Relaxed point defects in Sr4CuSbTe3 (P63/mmc)

Each is one defect in a periodic cell, named by the atoms that it adds and removes. Nearby atoms may have rearranged, and its site needn't be the most stable one. Unless it was free, the lattice is the bulk crystal's, which may come from another functional.

One Te vacancy (Cu14Sb14Sr56Te41), relaxed in r2SCAN+rVV10:
125
Lattice="-11.5357 3.9961 0 -9.2286 -7.9922 0 -2.3071 -3.9961 32.1777" pbc="T T T"
Te -16.15 -3.995 0
Te -11.537 -3.996 0
Te -6.921 -3.997 0
Te -13.842 -0.001 0
Te -9.23 0 0
Te -4.614 0.001 0
Te 0 0 -0.001
Sr -13.843 -5.328 1.958
Sr -9.229 -5.329 1.957
Sr -16.15 -1.332 1.958
Sr -11.536 -1.332 1.958
Sr -6.921 -1.332 1.957
Sr -2.307 -1.332 1.957
Sr -9.229 2.664 1.957
Te -11.536 -6.66 3.923
Te -18.457 -2.664 3.923
Te -13.843 -2.664 3.923
Te -9.228 -2.664 3.923
Te -4.614 -2.664 3.923
Te -11.536 1.332 3.923
Te -6.922 1.332 3.923
Sr -9.229 -7.992 5.877
Sr -16.15 -3.996 5.876
Sr -11.536 -3.996 5.877
Sr -6.921 -3.996 5.876
Sr -13.843 0 5.877
Sr -9.229 0 5.876
Sr -4.614 0 5.876
Cu -16.15 -6.66 8.049
Cu -11.536 -6.66 8.049
Cu -18.457 -2.664 8.049
Cu -13.843 -2.664 8.049
Cu -9.228 -2.664 8.049
Cu -4.614 -2.664 8.049
Cu -11.536 1.332 8.049
Sb -18.457 -5.328 8.051
Sb -13.843 -5.328 8.051
Sb -9.229 -5.328 8.051
Sb -16.15 -1.332 8.051
Sb -11.536 -1.332 8.051
Sb -6.921 -1.332 8.051
Sb -2.307 -1.332 8.051
Sr -9.23 -7.992 10.219
Sr -16.15 -3.996 10.218
Sr -11.535 -3.995 10.219
Sr -6.921 -3.997 10.219
Sr -13.843 0 10.218
Sr -9.228 0 10.218
Sr -4.615 0 10.218
Te -16.15 -6.66 12.179
Te -11.539 -6.658 12.179
Te -6.922 -6.664 12.179
Te -13.842 -2.664 12.178
Te -9.225 -2.662 12.179
Te -4.614 -2.665 12.178
Te -11.536 1.332 12.178
Sr -18.457 -5.337 14.141
Sr -13.851 -5.324 14.141
Sr -9.229 -5.328 14.131
Sr -16.15 -1.334 14.136
Sr -11.534 -1.331 14.136
Sr -6.914 -1.327 14.141
Sr -2.309 -1.331 14.136
Te -13.826 -7.978 16.11
Te -9.227 -7.993 16.098
Te -16.171 -3.989 16.11
Te -11.537 -3.997 16.098
Te -6.921 -3.994 16.098
Te -13.843 0 16.097
Te -9.224 -0.022 16.11
Sr -20.759 -6.668 18.054
Sr -16.15 -6.66 18.058
Sr -11.5 -6.642 18.065
Sr -6.955 -6.638 18.065
Sr -13.852 -2.665 18.054
Sr -9.231 -2.704 18.065
Sr -4.611 -2.655 18.054
Te -11.521 -9.306 20.008
Te -18.464 -5.302 20.009
Te -13.817 -5.336 20.009
Te -11.527 -1.354 20.008
Te -6.941 -1.351 20.009
Te -16.174 -1.328 20.008
Sr -18.463 -7.98 21.97
Sr -13.851 -8.003 21.97
Sr -9.228 -7.933 21.954
Sr -16.136 -3.997 21.97
Sr -11.485 -4.026 21.954
Sr -6.973 -4.025 21.954
Sr -13.843 0 21.966
Cu -9.229 -5.328 23.994
Cu -11.544 -9.326 24.12
Sb -16.15 -6.66 24.127
Sb -11.545 -6.667 24.131
Sb -6.911 -6.665 24.131
Sb -20.768 -6.647 24.116
Cu -18.457 -5.325 24.125
Cu -13.84 -5.33 24.124
Cu -4.608 -5.334 24.12
Sb -13.83 -2.668 24.115
Sb -9.23 -2.653 24.131
Sb -4.624 -2.673 24.116
Cu -11.533 -1.324 24.12
Cu -6.925 -1.333 24.124
Sr -18.462 -7.986 26.3
Sr -13.846 -7.999 26.3
Sr -9.229 -7.976 26.29
Sr -16.142 -3.995 26.3
Sr -11.521 -4.004 26.29
Sr -6.935 -4.005 26.29
Sr -13.843 0 26.292
Te -16.153 -9.327 28.253
Te -11.533 -9.325 28.251
Te -18.458 -5.324 28.253
Te -13.839 -5.329 28.253
Te -9.229 -5.328 28.263
Te -4.615 -5.325 28.251
Te -11.538 -1.334 28.251
Sr -13.843 -10.656 30.212
Sr -20.764 -6.661 30.212
Sr -16.15 -6.66 30.211
Sr -11.536 -6.662 30.215
Sr -6.919 -6.66 30.215
Sr -13.843 -2.664 30.212
Sr -9.23 -2.663 30.215
